Relaxed structures from a DFT study of ring-C6 adsorbed on Si-terminated MnP-type RhSi(011) (axes b < a < c)

They can include metastable forms and reference structures, such as a clean host or a free molecule. Learned potentials proposed many of the starting structures, and made any amorphous part.

A slab (C6Rh48Si48), relaxed in rev-vdW-DF2 with the first 48 atoms held:
102
Lattice="13.2151 0 0 -5.5688 11.9845 0 0 0 22.5" pbc="T T F"
Si 12.645 1.027 6
Si 5.431 1.414 6
Si 7.949 4.023 6
Si 0.735 4.41 6
Si 3.253 7.019 6
Si 9.255 7.406 6
Si -1.443 10.016 6
Si 4.559 10.403 6
Rh 10.353 0.718 6.726
Rh 1.421 2.201 6.726
Rh 5.657 3.714 6.726
Rh 9.94 5.197 6.726
Rh 0.961 6.71 6.726
Rh 5.244 8.194 6.726
Rh -3.735 9.707 6.726
Rh 0.548 11.19 6.726
Rh 3.475 0.243 6.992
Rh 7.711 1.756 6.992
Rh -1.221 3.239 6.992
Rh 3.015 4.752 6.992
Rh 7.298 6.235 6.992
Rh -1.681 7.748 6.992
Rh 2.602 9.231 6.992
Rh 6.838 10.744 6.992
Si 3.701 2.543 7.718
Si 9.702 2.93 7.718
Si -0.995 5.539 7.718
Si 5.006 5.926 7.718
Si 7.524 8.535 7.718
Si 0.31 8.922 7.718
Si 2.828 11.531 7.718
Si -4.386 11.918 7.718
Si 0.161 2.173 8.795
Si 6.162 2.559 8.795
Si 8.68 5.169 8.795
Si 1.466 5.556 8.795
Si 3.984 8.165 8.795
Si -3.23 8.552 8.795
Si -0.712 11.161 8.795
Si 5.289 11.548 8.795
Rh 6.848 0.35 9.521
Rh 11.084 1.863 9.521
Rh 2.152 3.346 9.521
Rh 6.388 4.859 9.521
Rh -2.544 6.343 9.521
Rh 1.692 7.856 9.521
Rh 5.975 9.339 9.521
Rh -3.004 10.852 9.521
Rh 4.225 1.387 9.743
Rh 8.447 2.926 9.744
Rh -0.482 4.366 9.709
Rh 8.043 7.386 9.737
Rh -0.958 8.934 9.723
Rh 3.74 5.903 9.764
Rh 3.337 10.367 9.777
Rh 7.603 11.943 9.806
Si -0.289 6.756 10.378
Si 9.116 0.705 10.465
Si 4.425 3.697 10.477
Si 10.438 4.097 10.504
Si 5.756 7.07 10.476
Si 8.258 9.695 10.491
Si 1.057 10.033 10.542
Si 1.976 1.054 10.552
Si 0.946 3.302 11.496
Si 2.252 6.787 11.602
Si 5.567 0.382 11.684
Si 11.662 0.733 11.651
Si 7.022 3.781 11.659
Si 9.45 6.455 11.655
Si 4.683 9.414 11.689
Si -2.385 9.786 11.679
Rh 7.668 1.548 12.224
Rh 0.226 5.445 12.198
Rh -1.659 7.535 12.211
Rh 11.789 3.018 12.319
Rh 7.138 6.136 12.254
Rh 6.813 10.532 12.278
Rh 3.271 0.165 12.373
Rh 2.902 4.636 12.386
Rh 2.388 9.03 12.383
Rh 5.004 2.627 12.462
Rh 9.272 4.194 12.538
Rh 4.523 7.118 12.477
Rh 8.834 8.623 12.509
Rh -0.157 10.088 12.537
Rh 4.099 11.597 12.489
Rh 0.64 1.221 12.644
Si 5.232 4.9 13.046
Si 6.511 8.3 13.047
Si 9.834 1.926 13.07
Si -4.188 10.931 13.111
Si 1.808 11.267 13.072
Si -2.086 5.514 13.337
Si 2.908 2.266 13.407
Si 0.511 7.575 13.391
C -0.54 3.446 14.114
C 1.85 4.752 14.224
C 0.576 2.675 14.26
C -0.578 4.866 14.294
C 0.693 5.604 14.294
C 1.827 3.342 14.481

A slab (C6Rh48Si48), relaxed in rev-vdW-DF2 with the first 48 atoms held:
102
Lattice="13.2151 0 0 -5.5688 11.9845 0 0 0 22.5" pbc="T T F"
Si 12.645 1.027 6
Si 5.431 1.414 6
Si 7.949 4.023 6
Si 0.735 4.41 6
Si 3.253 7.019 6
Si 9.255 7.406 6
Si -1.443 10.016 6
Si 4.559 10.403 6
Rh 10.353 0.718 6.726
Rh 1.421 2.201 6.726
Rh 5.657 3.714 6.726
Rh 9.94 5.197 6.726
Rh 0.961 6.71 6.726
Rh 5.244 8.194 6.726
Rh -3.735 9.707 6.726
Rh 0.548 11.19 6.726
Rh 3.475 0.243 6.992
Rh 7.711 1.756 6.992
Rh -1.221 3.239 6.992
Rh 3.015 4.752 6.992
Rh 7.298 6.235 6.992
Rh -1.681 7.748 6.992
Rh 2.602 9.231 6.992
Rh 6.838 10.744 6.992
Si 3.701 2.543 7.718
Si 9.702 2.93 7.718
Si -0.995 5.539 7.718
Si 5.006 5.926 7.718
Si 7.524 8.535 7.718
Si 0.31 8.922 7.718
Si 2.828 11.531 7.718
Si -4.386 11.918 7.718
Si 0.161 2.173 8.795
Si 6.162 2.559 8.795
Si 8.68 5.169 8.795
Si 1.466 5.556 8.795
Si 3.984 8.165 8.795
Si -3.23 8.552 8.795
Si -0.712 11.161 8.795
Si 5.289 11.548 8.795
Rh 6.848 0.35 9.521
Rh 11.084 1.863 9.521
Rh 2.152 3.346 9.521
Rh 6.388 4.859 9.521
Rh -2.544 6.343 9.521
Rh 1.692 7.856 9.521
Rh 5.975 9.339 9.521
Rh -3.004 10.852 9.521
Rh 4.227 1.399 9.74
Rh 8.44 2.914 9.736
Rh 8.053 7.384 9.731
Rh -0.951 8.912 9.725
Rh -0.463 4.421 9.789
Rh 3.743 5.917 9.757
Rh 3.332 10.364 9.79
Rh 7.567 11.903 9.758
Si 5.782 7.077 10.429
Si 9.116 0.711 10.48
Si 1.937 1.073 10.467
Si 4.454 3.701 10.498
Si 10.441 4.076 10.493
Si -0.285 6.726 10.501
Si 8.242 9.688 10.485
Si 1.053 10.054 10.505
Si 2.193 6.795 11.528
Si 0.862 3.366 11.622
Si 4.725 9.412 11.632
Si -2.391 9.735 11.647
Si 5.614 0.467 11.667
Si 11.683 0.748 11.674
Si 6.976 3.779 11.661
Si 9.423 6.412 11.663
Rh 3.319 0.125 12.236
Rh 7.098 6.128 12.241
Rh 7.685 1.565 12.27
Rh -1.419 3.112 12.283
Rh 2.867 4.466 12.267
Rh -1.699 7.521 12.268
Rh 6.797 10.495 12.293
Rh 4.461 7.075 12.388
Rh 0.71 1.115 12.489
Rh 5 2.679 12.539
Rh 9.212 4.142 12.506
Rh 0.337 5.535 12.533
Rh 8.82 8.592 12.485
Rh 2.506 9.052 12.511
Rh -0.157 10.137 12.49
Rh 4.112 11.592 12.48
Si -4.159 10.884 13.031
Si 9.914 1.908 13.06
Si 2.725 2.246 13.081
Si -1.989 5.309 13.101
Si 6.519 8.25 13.112
Si 1.814 11.305 13.084
Si 0.323 8.014 13.345
Si 5.379 4.911 13.382
C 2.738 5.301 14.116
C 1.555 5.969 14.272
C 4.033 5.891 14.362
C 2.837 8.034 14.391
C 3.987 7.309 14.452
C 1.563 7.363 14.548

A slab (C6Rh48Si48), relaxed in rev-vdW-DF2 with the first 48 atoms held:
102
Lattice="13.2151 0 0 -5.5688 11.9845 0 0 0 22.5" pbc="T T F"
Si 12.645 1.027 6
Si 5.431 1.414 6
Si 7.949 4.023 6
Si 0.735 4.41 6
Si 3.253 7.019 6
Si 9.255 7.406 6
Si -1.443 10.016 6
Si 4.559 10.403 6
Rh 10.353 0.718 6.726
Rh 1.421 2.201 6.726
Rh 5.657 3.714 6.726
Rh 9.94 5.197 6.726
Rh 0.961 6.71 6.726
Rh 5.244 8.194 6.726
Rh -3.735 9.707 6.726
Rh 0.548 11.19 6.726
Rh 3.475 0.243 6.992
Rh 7.711 1.756 6.992
Rh -1.221 3.239 6.992
Rh 3.015 4.752 6.992
Rh 7.298 6.235 6.992
Rh -1.681 7.748 6.992
Rh 2.602 9.231 6.992
Rh 6.838 10.744 6.992
Si 3.701 2.543 7.718
Si 9.702 2.93 7.718
Si -0.995 5.539 7.718
Si 5.006 5.926 7.718
Si 7.524 8.535 7.718
Si 0.31 8.922 7.718
Si 2.828 11.531 7.718
Si -4.386 11.918 7.718
Si 0.161 2.173 8.795
Si 6.162 2.559 8.795
Si 8.68 5.169 8.795
Si 1.466 5.556 8.795
Si 3.984 8.165 8.795
Si -3.23 8.552 8.795
Si -0.712 11.161 8.795
Si 5.289 11.548 8.795
Rh 6.848 0.35 9.521
Rh 11.084 1.863 9.521
Rh 2.152 3.346 9.521
Rh 6.388 4.859 9.521
Rh -2.544 6.343 9.521
Rh 1.692 7.856 9.521
Rh 5.975 9.339 9.521
Rh -3.004 10.852 9.521
Rh 8.44 2.911 9.736
Rh 3.762 5.956 9.738
Rh 8.055 7.384 9.742
Rh -0.948 8.923 9.721
Rh 4.22 1.383 9.753
Rh -0.467 4.399 9.753
Rh 3.325 10.354 9.824
Rh 7.585 11.925 9.764
Si 4.454 3.701 10.45
Si 5.798 7.066 10.429
Si 9.133 0.705 10.481
Si 10.445 4.071 10.489
Si -0.284 6.729 10.461
Si 8.26 9.705 10.48
Si 1.045 10.04 10.548
Si 1.954 1.061 10.575
Si 2.204 6.861 11.535
Si 0.9 3.358 11.601
Si 5.591 0.413 11.689
Si 11.744 0.783 11.696
Si 6.951 3.732 11.65
Si 9.396 6.418 11.664
Si 4.703 9.408 11.683
Si -2.36 9.816 11.674
Rh 2.919 4.617 12.056
Rh 7.68 1.538 12.249
Rh 7.074 6.08 12.246
Rh -1.716 7.533 12.217
Rh -1.423 3.126 12.293
Rh 6.829 10.534 12.278
Rh 3.304 0.146 12.356
Rh 0.278 5.466 12.445
Rh 4.927 2.623 12.46
Rh 9.199 4.14 12.491
Rh 4.493 7.08 12.462
Rh 8.836 8.617 12.481
Rh 4.127 11.591 12.489
Rh 0.769 1.245 12.62
Rh -0.123 10.094 12.567
Rh 2.481 8.96 12.685
Si 9.918 1.912 13.036
Si 6.558 8.259 13.015
Si -2.011 5.333 13.08
Si -4.161 10.931 13.078
Si 1.849 11.279 13.109
Si 5.335 4.783 13.328
Si 0.306 7.882 13.365
Si 2.696 2.674 13.451
C 2.56 4.659 14.203
C 1.387 5.482 14.228
C 3.836 5.421 14.319
C 3.761 6.825 14.384
C 2.633 7.588 14.379
C 1.386 6.875 14.515
